Relaxed surfaces of BNC18Si20 (Pmm2)

Miller indices refer to the conventional cell with roughly a = 6.2 Å, b = 15.4 Å, c = 4.4 Å. A slab's termination, or an adsorbate's site, needn't be the most stable one. Unless it was free, the lattice is the bulk crystal's, which may come from another functional.

A (010) slab (1 B, 18 C, 1 N and 20 Si atoms), relaxed in r2SCAN with the first 16 atoms held:
40
Lattice="4.3659 0 0 0 6.1709 0 0 0 27.5905" pbc="T T F"
C 4.365 0 11.484
Si 1.09 1.542 11.477
C 0 3.085 11.473
Si 1.09 4.629 11.477
Si 3.273 0 13.017
C 2.183 1.544 13.017
Si 3.273 3.085 13.017
C 2.183 4.627 13.017
C 4.365 0 14.551
Si 1.09 1.542 14.557
C 0 3.085 14.562
Si 1.09 4.629 14.557
Si 3.278 0 16.089
C 2.182 1.542 16.097
Si 3.268 3.085 16.1
C 2.182 4.629 16.097
C 2.216 1.543 6.879
C 2.216 4.628 6.879
Si 3.06 0 7.107
Si 3.059 3.085 7.106
Si 1.09 1.542 8.345
Si 1.09 4.628 8.345
C 0.024 0 8.387
C 0.024 3.085 8.385
C 2.17 1.542 9.939
Si 3.26 3.085 9.949
C 2.17 4.629 9.939
Si 3.262 0 9.953
Si 1.08 1.537 17.622
C 4.363 3.085 17.621
Si 1.08 4.634 17.622
C 4.348 0 17.656
C 2.206 1.568 19.189
Si 3.28 3.085 19.157
C 2.206 4.603 19.189
Si 3.271 0 19.289
Si 0.896 1.536 20.491
N 0.095 3.085 20.506
Si 0.896 4.635 20.491
B 4.306 0 20.973

A (100) slab (2 B, 36 C, 2 N and 40 Si atoms), relaxed in r2SCAN with the first 40 atoms held:
80
Lattice="4.3659 0 0 0 15.4265 0 0 0 24.5606" pbc="T T F"
B 4.355 0 9.945
Si 3.259 1.565 9.945
C 4.364 3.113 9.945
Si 3.278 4.641 9.945
C 4.365 6.18 9.945
Si 3.273 7.713 9.945
C 4.365 9.247 9.945
Si 3.278 10.785 9.945
C 4.364 12.314 9.945
Si 3.259 13.861 9.945
Si 1.118 0 11.48
C 2.184 1.556 11.53
Si 1.089 3.093 11.49
C 2.182 4.633 11.487
Si 1.09 6.173 11.487
C 2.183 7.713 11.489
Si 1.09 9.253 11.487
C 2.182 10.793 11.487
Si 1.089 12.333 11.49
C 2.184 13.871 11.53
N 0.006 0 13.031
Si 3.28 1.567 13.031
C 0.004 3.085 13.031
Si 3.268 4.63 13.031
C 0 6.169 13.031
Si 3.273 7.713 13.031
C 0 9.258 13.031
Si 3.268 10.796 13.031
C 0.004 12.342 13.031
Si 3.28 13.86 13.031
C 2.184 1.556 14.532
C 2.184 13.871 14.532
Si 1.118 0 14.582
Si 1.089 3.093 14.572
C 2.182 4.633 14.575
Si 1.09 6.173 14.575
C 2.183 7.713 14.573
Si 1.09 9.253 14.575
C 2.182 10.793 14.575
Si 1.089 12.333 14.572
C 4.333 3.063 6.845
C 4.333 12.363 6.845
C 4.319 6.163 6.872
C 4.319 9.264 6.872
N 4.267 0 6.964
Si 3.494 1.547 7.127
Si 3.473 4.619 7.091
Si 3.476 7.713 7.103
Si 3.473 10.807 7.091
Si 3.494 13.88 7.127
C 2.132 1.547 8.321
Si 1.072 3.094 8.345
Si 1.076 6.171 8.35
Si 1.076 9.255 8.35
Si 1.072 12.333 8.345
C 2.132 13.88 8.321
Si 1.103 0 8.398
C 2.15 4.624 8.377
C 2.145 7.713 8.38
C 2.15 10.803 8.377
C 4.332 3.123 16.12
C 4.329 6.183 16.13
C 4.329 9.244 16.13
C 4.332 12.303 16.12
B 4.327 0 16.164
Si 3.251 1.584 16.188
Si 3.266 4.646 16.169
Si 3.262 7.713 16.171
Si 3.266 10.78 16.169
Si 3.251 13.842 16.188
Si 1.279 3.102 17.426
Si 1.294 6.177 17.411
Si 1.294 9.249 17.411
Si 1.279 12.324 17.426
Si 1.346 0 17.499
C 2.141 4.642 17.632
C 2.142 7.713 17.64
C 2.141 10.785 17.632
C 2.147 1.588 17.697
C 2.147 13.838 17.697

A (051) slab (5 B, 90 C, 5 N and 100 Si atoms), relaxed in r2SCAN with the first 80 atoms held:
200
Lattice="6.1709 0 0 0 26.7302 0 0 0 24.4751" pbc="T T F"
Si 1.544 2.663 10.026
Si 4.627 2.663 10.026
Si 0 5.338 10.006
Si 3.085 5.32 10.017
Si 1.534 7.99 10.049
Si 4.637 7.99 10.049
Si 0 10.71 10.042
Si 1.544 13.364 10.038
Si 4.627 13.364 10.038
Si 0 16.036 10.046
Si 3.085 16.037 10.031
Si 1.542 18.706 10.035
Si 4.629 18.706 10.035
Si 0 21.378 10.033
Si 3.085 21.378 10.032
Si 1.542 24.049 10.03
Si 4.629 24.049 10.03
Si 0 26.712 10.024
Si 3.085 26.727 10.027
Si 3.085 10.694 10.056
C 1.584 2.656 11.913
C 4.587 2.656 11.913
B 0 5.346 11.917
N 3.085 5.332 11.927
C 1.584 8.017 11.934
C 4.587 8.017 11.934
C 0 10.701 11.944
C 3.085 10.68 11.925
C 1.542 13.36 11.927
C 4.629 13.36 11.927
C 0 16.036 11.93
C 3.085 16.029 11.921
C 1.544 18.703 11.923
C 4.627 18.703 11.923
C 0 21.371 11.915
C 3.085 21.377 11.924
C 1.542 24.046 11.918
C 4.629 24.046 11.918
C 0 26.707 11.899
C 3.085 26.719 11.926
Si 0 1.773 12.526
Si 3.085 1.755 12.536
Si 1.542 20.484 12.55
Si 4.629 20.484 12.55
Si 0 23.147 12.544
Si 3.085 23.161 12.547
Si 1.544 25.828 12.545
Si 4.627 25.828 12.545
Si 1.534 4.424 12.568
Si 4.637 4.424 12.568
Si 0 7.145 12.562
Si 3.085 7.128 12.576
Si 1.544 9.798 12.558
Si 4.627 9.798 12.558
Si 0 12.47 12.566
Si 3.085 12.472 12.551
Si 1.542 15.141 12.554
Si 4.629 15.141 12.554
Si 0 17.812 12.552
Si 3.085 17.812 12.552
B 0 1.781 14.436
N 3.085 1.767 14.446
C 3.085 7.114 14.444
C 1.542 9.794 14.447
C 4.629 9.794 14.447
C 0 12.47 14.45
C 3.085 12.463 14.441
C 1.544 15.137 14.442
C 4.627 15.137 14.442
C 0 17.805 14.435
C 3.085 17.811 14.444
C 1.542 20.481 14.438
C 4.629 20.481 14.438
C 0 23.142 14.419
C 3.085 23.153 14.446
C 1.584 25.821 14.432
C 4.587 25.821 14.432
C 1.584 4.452 14.454
C 4.587 4.452 14.454
C 0 7.136 14.464
C 1.574 10.478 6.634
C 4.597 10.478 6.634
C 0 2.539 6.697
C 3.085 2.537 6.721
C 3.085 7.764 6.729
Si 3.085 9.568 6.658
C 0 18.644 6.731
C 3.085 18.686 6.705
C 0 23.981 6.712
C 3.085 23.981 6.726
Si 0 9.707 6.836
Si 1.541 1.67 6.906
Si 4.63 1.67 6.906
Si 1.561 17.792 6.908
Si 4.61 17.792 6.908
Si 1.542 23.106 6.908
Si 4.629 23.106 6.908
N 3.085 13.094 7.092
Si 1.581 7.014 7.303
Si 4.59 7.014 7.303
B 0 13.201 7.323
C 0 7.99 7.498
Si 1.637 12.091 7.481
Si 4.534 12.091 7.481
Si 0 15.077 7.607
C 1.542 0.002 7.712
C 4.629 0.002 7.712
Si 0 4.095 7.67
Si 3.085 4.109 7.653
C 1.543 5.235 7.669
C 4.628 5.235 7.669
Si 3.085 14.763 7.749
C 1.575 16.107 7.716
C 4.596 16.107 7.716
Si 0 20.241 7.674
Si 3.085 20.255 7.673
C 1.541 21.426 7.716
C 4.63 21.426 7.716
Si 0 25.558 7.669
Si 3.085 25.562 7.676
B 0 8.775 9.17
C 1.542 0.774 9.308
C 4.629 0.774 9.308
C 1.573 6.089 9.271
C 4.598 6.089 9.271
C 1.546 16.831 9.321
C 4.625 16.831 9.321
C 1.543 22.167 9.314
C 4.628 22.167 9.314
C 1.579 11.63 9.41
C 4.592 11.63 9.41
C 0 14.252 9.402
C 0 3.559 9.462
C 3.085 3.571 9.477
C 3.085 14.31 9.527
C 0 19.627 9.468
C 3.085 19.628 9.466
C 0 24.96 9.461
C 3.085 24.97 9.476
N 3.085 8.876 9.679
Si 0 3.585 15.024
Si 1.543 22.254 15.032
Si 4.628 22.254 15.032
Si 3.085 24.923 15.004
Si 1.543 0.86 15.082
Si 4.628 0.86 15.082
Si 3.085 3.562 15.112
Si 1.544 6.244 15.082
Si 4.626 6.244 15.082
Si 0 8.906 15.105
Si 3.085 8.912 15.06
Si 1.544 11.577 15.055
Si 4.627 11.577 15.055
Si 3.085 14.249 15.085
Si 0 14.254 15.089
Si 1.543 16.913 15.051
Si 4.628 16.913 15.051
Si 0 19.595 15.096
Si 3.085 19.588 15.084
Si 0 24.948 15.146
N 3.085 24.941 16.757
C 1.599 0.848 17.007
C 4.572 0.848 17.007
C 3.085 3.561 17.011
C 1.559 6.208 16.981
C 4.612 6.208 16.981
C 3.085 8.868 16.967
C 1.544 11.57 16.998
C 4.627 11.57 16.998
C 0 14.197 17.01
C 3.085 14.205 17.004
C 1.538 16.909 16.995
C 4.633 16.909 16.995
C 3.085 19.499 17.007
C 0 19.576 17.015
C 1.58 22.245 16.975
C 4.591 22.245 16.975
C 0 3.56 17.063
C 0 8.863 17.069
Si 0 5.369 17.242
Si 0 10.649 17.248
Si 3.085 10.646 17.21
Si 0 15.971 17.211
Si 3.085 15.981 17.208
Si 3.085 21.258 17.164
Si 0 21.361 17.231
Si 1.565 2.641 17.308
Si 4.606 2.641 17.308
B 0 24.827 17.338
Si 0 26.717 17.315
Si 1.577 7.964 17.719
Si 4.594 7.964 17.719
Si 1.812 23.988 17.728
Si 4.359 23.988 17.728
Si 1.546 13.338 17.815
Si 4.625 13.338 17.815
Si 1.534 18.67 17.822
Si 4.637 18.67 17.822
Si 3.085 5.361 17.87
Si 3.085 26.608 17.853

A (201) slab (5 B, 90 C, 5 N and 100 Si atoms), relaxed in r2SCAN with the first 40 atoms held:
200
Lattice="10.6923 0 0 0 15.4265 0 0 0 24.4723" pbc="T T F"
Si 3.534 0 11.917
Si 8.89 0 11.931
Si 0.9 1.565 11.899
Si 6.229 1.567 11.912
Si 3.563 3.093 11.908
Si 8.908 3.093 11.906
Si 0.885 4.641 11.91
Si 6.239 4.63 11.905
Si 3.561 6.173 11.907
Si 8.908 6.173 11.909
Si 0.888 7.713 11.908
Si 6.235 7.713 11.908
Si 3.561 9.253 11.907
Si 8.908 9.253 11.909
Si 0.885 10.785 11.91
Si 6.239 10.796 11.905
Si 3.563 12.333 11.908
Si 8.908 12.333 11.906
Si 0.9 13.861 11.899
Si 6.229 13.86 11.912
B 0.005 0 12.532
N 5.337 0 12.542
C 7.991 1.556 12.505
C 5.339 3.085 12.541
C 10.69 3.113 12.537
C 2.669 4.633 12.537
C 8.016 4.633 12.539
C 5.342 6.169 12.538
C 10.689 6.18 12.538
C 2.67 7.713 12.539
C 8.015 7.713 12.537
C 10.689 9.247 12.538
C 5.342 9.258 12.538
C 2.669 10.793 12.537
C 8.016 10.793 12.539
C 5.339 12.342 12.541
C 10.69 12.314 12.537
C 7.991 13.871 12.505
C 2.692 1.556 12.573
C 2.692 13.871 12.573
Si 0.126 0 6.565
Si 2.524 1.415 6.583
Si 2.524 14.011 6.583
Si 7.999 4.733 6.658
Si 5.411 6.212 6.661
Si 10.628 6.223 6.66
Si 5.411 9.214 6.661
Si 10.628 9.204 6.66
Si 7.999 10.694 6.658
Si 5.227 0 7.079
Si 8.053 1.614 7.132
Si 8.053 13.812 7.132
Si 5.318 3.07 7.156
Si 10.681 3.125 7.206
Si 2.667 4.62 7.189
Si 2.69 7.713 7.173
Si 2.667 10.807 7.189
Si 10.681 12.301 7.206
Si 5.318 12.357 7.156
B 7.106 0 7.256
C 4.343 1.56 7.349
Si 8.014 7.713 7.268
C 4.343 13.866 7.349
C 1.782 3.061 7.424
C 7.122 3.152 7.421
C 4.469 4.651 7.424
C 9.783 4.654 7.424
C 1.75 6.174 7.412
C 4.457 7.713 7.438
C 1.75 9.252 7.412
C 4.469 10.775 7.424
C 9.783 10.773 7.424
C 7.122 12.274 7.421
C 1.782 12.366 7.424
C 9.84 1.537 7.456
C 7.122 6.19 7.517
C 9.786 7.713 7.509
C 7.122 9.237 7.517
C 9.84 13.89 7.456
N 1.728 0 7.594
Si 7.107 0 9.342
Si 1.75 0 9.376
Si 4.456 1.584 9.378
Si 9.8 1.557 9.379
Si 1.78 3.084 9.389
Si 7.138 3.106 9.395
Si 9.801 4.631 9.362
Si 4.45 4.66 9.395
Si 1.772 6.164 9.397
Si 7.126 6.177 9.402
Si 4.453 7.713 9.369
Si 9.794 7.713 9.398
Si 7.126 9.25 9.402
Si 1.772 9.262 9.397
Si 4.45 10.766 9.395
Si 9.801 10.795 9.362
Si 1.78 12.342 9.389
Si 7.138 12.321 9.395
Si 4.456 13.842 9.378
Si 9.8 13.869 9.379
B 3.572 0 9.978
N 8.892 0 9.951
C 0.862 1.552 9.974
C 6.264 1.551 10.009
C 3.564 3.121 9.993
C 8.904 3.083 9.998
C 0.884 4.632 9.999
C 6.23 4.631 9.995
C 3.559 6.185 9.997
C 8.91 6.162 10.011
C 0.888 7.713 9.988
C 6.224 7.713 10.015
C 3.559 9.241 9.997
C 8.91 9.264 10.011
C 0.884 10.794 9.999
C 6.23 10.795 9.995
C 3.564 12.305 9.993
C 8.904 12.343 9.998
C 0.862 13.874 9.974
C 6.264 13.876 10.009
Si 2.635 1.511 14.443
Si 8.015 4.642 14.439
Si 5.338 6.177 14.448
Si 8.015 7.713 14.442
Si 5.338 9.25 14.448
Si 8.015 10.784 14.439
Si 2.635 13.915 14.443
Si 0.062 0 14.487
Si 5.296 0 14.455
Si 8.07 1.587 14.468
Si 0.015 3.083 14.454
Si 5.346 3.08 14.458
Si 2.67 4.596 14.474
Si 10.687 6.172 14.458
Si 2.668 7.713 14.456
Si 10.687 9.254 14.458
Si 2.67 10.831 14.474
Si 0.015 12.343 14.454
Si 5.346 12.347 14.458
Si 8.07 13.839 14.468
N 1.816 0 14.858
C 4.406 1.524 15.005
C 7.138 3.121 15.008
C 9.796 4.626 15.034
C 7.119 6.192 15.021
C 4.451 7.713 15.003
C 9.794 7.713 15.028
C 7.119 9.235 15.021
C 9.796 10.801 15.034
C 7.138 12.306 15.008
C 4.406 13.902 15.005
B 7.108 0 15.077
C 9.864 1.553 15.093
C 1.778 3.046 15.056
C 4.454 4.62 15.066
C 1.775 6.156 15.054
C 1.775 9.271 15.054
C 4.454 10.806 15.066
C 1.778 12.381 15.056
C 9.864 13.874 15.093
Si 4.573 1.579 16.942
Si 7.197 3.104 16.939
Si 4.476 7.713 16.918
Si 7.197 12.322 16.939
Si 4.573 13.847 16.942
Si 9.856 1.493 17.04
Si 1.836 3.019 17.002
Si 9.874 4.609 17.044
Si 7.21 6.127 17.016
Si 9.853 7.713 16.998
Si 7.21 9.299 17.016
Si 9.874 10.817 17.044
Si 1.836 12.407 17.002
Si 9.856 13.933 17.04
Si 1.865 6.157 17.097
Si 1.865 9.269 17.097
Si 4.538 4.653 17.162
C 6.306 7.713 17.226
Si 4.538 10.774 17.162
Si 7.285 0 17.323
C 6.376 1.525 17.342
C 6.376 13.902 17.342
C 8.974 3.047 17.362
C 3.647 3.08 17.355
C 0.975 4.588 17.391
C 8.989 6.155 17.405
C 0.96 7.713 17.362
C 8.989 9.272 17.405
C 0.975 10.838 17.391
C 3.647 12.347 17.355
C 8.974 12.379 17.362
N 9.01 0 17.487
C 6.33 4.613 17.465
C 3.643 6.196 17.464
C 3.643 9.23 17.464
C 6.33 10.813 17.465
B 3.6 0 17.611
C 0.896 1.54 17.612
C 0.896 13.887 17.612
Si 1.701 0 17.951

A (201) slab (5 B, 90 C, 5 N and 100 Si atoms), relaxed in r2SCAN with the first 40 atoms held:
200
Lattice="10.6923 0 0 0 15.4265 0 0 0 24.4723" pbc="T T F"
Si 3.534 0 11.917
Si 8.89 0 11.931
Si 0.9 1.565 11.899
Si 6.229 1.567 11.912
Si 3.563 3.093 11.908
Si 8.908 3.093 11.906
Si 0.885 4.641 11.91
Si 6.239 4.63 11.905
Si 3.561 6.173 11.907
Si 8.908 6.173 11.909
Si 0.888 7.713 11.908
Si 6.235 7.713 11.908
Si 3.561 9.253 11.907
Si 8.908 9.253 11.909
Si 0.885 10.785 11.91
Si 6.239 10.796 11.905
Si 3.563 12.333 11.908
Si 8.908 12.333 11.906
Si 0.9 13.861 11.899
Si 6.229 13.86 11.912
B 0.005 0 12.532
N 5.337 0 12.542
C 7.991 1.556 12.505
C 5.339 3.085 12.541
C 10.69 3.113 12.537
C 2.669 4.633 12.537
C 8.016 4.633 12.539
C 5.342 6.169 12.538
C 10.689 6.18 12.538
C 2.67 7.713 12.539
C 8.015 7.713 12.537
C 10.689 9.247 12.538
C 5.342 9.258 12.538
C 2.669 10.793 12.537
C 8.016 10.793 12.539
C 5.339 12.342 12.541
C 10.69 12.314 12.537
C 7.991 13.871 12.505
C 2.692 1.556 12.573
C 2.692 13.871 12.573
Si 0.125 0 6.568
Si 2.528 1.415 6.586
Si 2.528 14.012 6.586
Si 8.002 4.728 6.66
Si 5.408 6.206 6.669
Si 10.629 6.219 6.665
Si 5.408 9.22 6.669
Si 10.629 9.207 6.665
Si 8.002 10.698 6.66
Si 5.229 0 7.073
Si 8.055 1.613 7.126
Si 8.055 13.814 7.126
Si 5.319 3.068 7.159
Si 10.682 3.123 7.206
Si 2.668 4.618 7.179
Si 2.692 7.713 7.171
Si 2.668 10.809 7.179
Si 10.682 12.303 7.206
Si 5.319 12.358 7.159
B 7.106 0 7.253
Si 8.015 7.713 7.266
C 4.345 1.56 7.353
C 1.783 3.06 7.424
C 7.123 3.152 7.424
C 4.469 4.649 7.428
C 9.785 4.653 7.428
C 1.753 6.175 7.412
C 4.46 7.713 7.438
C 1.753 9.252 7.412
C 4.469 10.777 7.428
C 9.785 10.773 7.428
C 7.123 12.275 7.424
C 1.783 12.366 7.424
C 4.345 13.866 7.353
C 9.841 1.537 7.455
C 7.122 6.188 7.514
C 9.788 7.713 7.507
C 7.122 9.238 7.514
C 9.841 13.89 7.455
N 1.728 0 7.595
Si 7.106 0 9.338
Si 1.75 0 9.377
Si 4.456 1.584 9.378
Si 9.799 1.558 9.378
Si 1.779 3.084 9.389
Si 7.139 3.105 9.396
Si 9.802 4.631 9.363
Si 4.449 4.659 9.398
Si 1.773 6.165 9.396
Si 7.127 6.177 9.401
Si 4.455 7.713 9.369
Si 9.794 7.713 9.399
Si 7.127 9.25 9.401
Si 1.773 9.261 9.396
Si 4.449 10.768 9.398
Si 9.802 10.796 9.363
Si 1.779 12.343 9.389
Si 7.139 12.322 9.396
Si 4.456 13.843 9.378
Si 9.799 13.869 9.378
B 3.571 0 9.979
N 8.892 0 9.952
C 0.861 1.552 9.975
C 6.264 1.55 10.009
C 3.564 3.12 9.994
C 8.904 3.084 9.998
C 0.886 4.633 9.998
C 6.23 4.632 9.996
C 3.56 6.185 9.997
C 8.91 6.162 10.011
C 0.888 7.713 9.988
C 6.225 7.713 10.014
C 3.56 9.241 9.997
C 8.91 9.264 10.011
C 0.886 10.793 9.998
C 6.23 10.794 9.996
C 3.564 12.306 9.994
C 8.904 12.343 9.998
C 0.861 13.874 9.975
C 6.264 13.876 10.009
Si 2.631 1.512 14.446
Si 8.018 4.647 14.438
Si 8.019 7.713 14.447
Si 8.018 10.779 14.438
Si 2.631 13.914 14.446
Si 0.056 0 14.491
Si 5.29 0 14.457
Si 8.07 1.586 14.47
Si 0.01 3.086 14.455
Si 5.343 3.081 14.453
Si 2.669 4.602 14.464
Si 0 6.172 14.45
Si 5.345 6.171 14.457
Si 2.672 7.713 14.457
Si 0 9.255 14.45
Si 5.345 9.255 14.457
Si 2.669 10.824 14.464
Si 0.01 12.34 14.455
Si 5.343 12.346 14.453
Si 8.07 13.841 14.47
N 1.813 0 14.864
C 4.401 1.527 15.006
C 7.137 3.123 15.01
C 4.454 4.619 15.049
C 9.801 4.63 15.027
C 1.78 6.159 15.039
C 7.129 6.182 15.026
C 4.455 7.713 15.035
C 9.801 7.713 15.031
C 7.129 9.244 15.026
C 1.78 9.268 15.039
C 4.454 10.807 15.049
C 9.801 10.796 15.027
C 7.137 12.304 15.01
C 4.401 13.899 15.006
B 7.102 0 15.073
C 9.859 1.555 15.098
C 1.774 3.053 15.06
C 1.774 12.373 15.06
C 9.859 13.872 15.098
Si 4.541 1.58 16.947
Si 4.541 13.847 16.947
Si 9.825 1.501 17.048
Si 1.807 3.014 17.032
Si 7.176 3.097 16.958
Si 9.831 4.604 17.016
Si 1.819 6.164 17.04
Si 7.16 6.162 17.015
Si 4.47 7.713 17.026
Si 9.828 7.713 17.018
Si 1.819 9.262 17.04
Si 7.16 9.265 17.015
Si 9.831 10.822 17.016
Si 7.176 12.33 16.958
Si 1.807 12.412 17.032
Si 9.825 13.925 17.048
Si 4.484 4.642 17.089
Si 4.484 10.785 17.089
Si 7.257 0 17.322
C 6.344 1.524 17.349
C 6.344 13.903 17.349
C 3.609 3.073 17.371
C 8.941 3.051 17.391
C 0.933 4.593 17.363
C 6.276 4.618 17.398
C 3.593 6.177 17.432
C 8.946 6.157 17.389
C 0.922 7.713 17.388
C 6.267 7.713 17.366
C 3.593 9.249 17.432
C 8.946 9.27 17.389
C 0.933 10.833 17.363
C 6.276 10.808 17.398
C 3.609 12.354 17.371
C 8.941 12.375 17.391
N 8.98 0 17.484
B 3.569 0 17.599
C 0.862 1.539 17.623
C 0.862 13.887 17.623
Si 1.67 0 17.94

A (100) slab (4 B, 72 C, 4 N and 80 Si atoms), relaxed in r2SCAN:
160
Lattice="4.3659 0 0 0 30.853 0 0 0 26.0619" pbc="T T F"
C 4.355 18.507 6.932
C 4.334 21.65 6.921
C 4.297 24.777 6.965
C 4.225 27.937 6.998
Si 3.52 20.081 7.128
Si 3.683 16.875 7.199
Si 3.486 23.206 7.168
Si 3.442 26.338 7.184
Si 3.249 29.475 7.182
B 3.579 0.548 7.572
C 2.149 7.649 8.344
C 2.118 10.777 8.303
C 2.038 13.959 8.311
Si 1.042 15.494 8.326
C 2.396 1.304 8.433
C 2.191 4.516 8.368
C 2.224 16.949 8.393
Si 1.158 18.529 8.351
C 2.19 20.081 8.414
Si 1.1 21.629 8.387
Si 1.066 24.729 8.423
Si 0.954 0.038 8.537
Si 1.412 2.927 8.534
Si 1.303 9.21 8.549
Si 1.282 12.343 8.493
C 2.15 23.18 8.451
C 2.108 26.285 8.479
Si 0.991 27.81 8.467
Si 1.34 6.082 8.58
C 2.016 29.348 8.602
Si 3.331 4.528 9.832
Si 3.286 7.659 9.807
C 4.333 9.225 9.824
Si 3.252 10.782 9.764
C 4.298 12.362 9.763
Si 3.208 13.902 9.751
C 0.086 2.953 9.897
C 0.002 6.097 9.856
N 4.329 15.451 9.874
Si 3.296 17.006 9.939
C 0.043 18.51 9.937
Si 3.303 20.069 9.979
C 0.022 21.609 9.99
Si 3.277 23.155 10.02
C 4.356 24.704 10.029
Si 3.333 1.465 10.051
Si 3.231 26.233 10.054
C 4.315 27.777 10.069
Si 3.205 29.271 10.088
N 4.354 30.806 10.146
C 2.169 13.864 11.313
C 2.237 4.582 11.437
Si 1.126 6.131 11.435
C 2.201 7.68 11.4
Si 1.094 9.227 11.399
C 2.172 10.78 11.359
Si 1.068 12.325 11.353
Si 1.108 15.413 11.399
C 2.175 16.983 11.407
C 2.195 1.519 11.512
Si 1.132 3.06 11.5
Si 1.102 18.521 11.483
C 2.202 20.054 11.515
Si 1.102 21.597 11.533
C 2.183 23.138 11.56
Si 1.071 24.675 11.575
C 2.151 26.215 11.599
Si 1.045 27.748 11.61
C 2.155 29.267 11.602
Si 1.117 30.817 11.638
Si 3.277 7.694 12.95
C 4.353 9.233 12.929
Si 3.25 10.77 12.911
C 4.337 12.296 12.89
Si 3.24 13.841 12.891
B 4.341 15.408 12.914
C 0.014 3.096 13.026
Si 3.299 4.623 12.997
C 0.019 6.158 12.969
Si 3.269 16.977 12.973
C 0.014 18.522 13.036
Si 3.269 1.551 13.089
Si 3.299 20.05 13.065
C 0.019 21.585 13.093
Si 3.277 23.12 13.112
C 4.353 24.659 13.133
B 4.341 30.834 13.148
Si 3.25 26.197 13.151
C 4.337 27.722 13.171
Si 3.24 29.267 13.171
Si 1.117 15.391 14.424
C 2.202 4.628 14.547
Si 1.102 6.171 14.529
C 2.183 7.712 14.502
Si 1.071 9.249 14.487
C 2.151 10.788 14.463
Si 1.045 12.321 14.452
C 2.155 13.84 14.46
C 2.195 16.946 14.55
Si 1.102 3.094 14.579
Si 1.132 18.487 14.562
C 2.237 20.009 14.625
Si 1.126 21.557 14.627
C 2.175 1.556 14.655
C 2.201 23.107 14.662
Si 1.094 24.654 14.663
C 2.172 26.206 14.702
Si 1.068 27.752 14.709
C 2.169 29.291 14.749
Si 1.108 30.839 14.663
N 4.354 15.379 15.916
Si 3.277 7.729 16.042
C 4.356 9.277 16.033
Si 3.231 10.807 16.008
C 4.315 12.351 15.993
Si 3.205 13.845 15.974
Si 3.333 16.891 16.011
Si 3.296 1.58 16.123
C 0.043 3.084 16.125
Si 3.303 4.642 16.083
C 0.022 6.183 16.071
N 4.329 0.024 16.188
C 0.086 18.38 16.165
Si 3.331 19.955 16.23
C 0.002 21.524 16.206
C 4.333 24.652 16.238
Si 3.286 23.085 16.255
Si 3.252 26.208 16.297
C 4.298 27.788 16.298
Si 3.208 29.329 16.311
C 2.016 13.922 17.46
Si 0.954 15.465 17.525
Si 1.412 18.353 17.528
Si 1.34 21.509 17.482
Si 1.303 24.636 17.513
C 2.19 4.655 17.648
C 2.15 7.754 17.611
Si 1.066 9.303 17.639
C 2.108 10.858 17.583
Si 0.991 12.384 17.595
C 2.396 16.73 17.629
Si 1.282 27.769 17.569
Si 1.042 0.068 17.736
C 2.224 1.523 17.669
Si 1.158 3.102 17.711
Si 1.1 6.202 17.675
C 2.191 19.942 17.694
C 2.149 23.075 17.718
C 2.118 26.203 17.759
C 2.038 29.385 17.751
B 3.579 15.974 18.49
Si 3.683 1.448 18.863
Si 3.52 4.655 18.934
Si 3.486 7.78 18.893
Si 3.442 10.912 18.878
Si 3.249 14.048 18.88
C 4.355 3.08 19.13
C 4.334 6.224 19.141
C 4.297 9.351 19.096
C 4.225 12.511 19.064
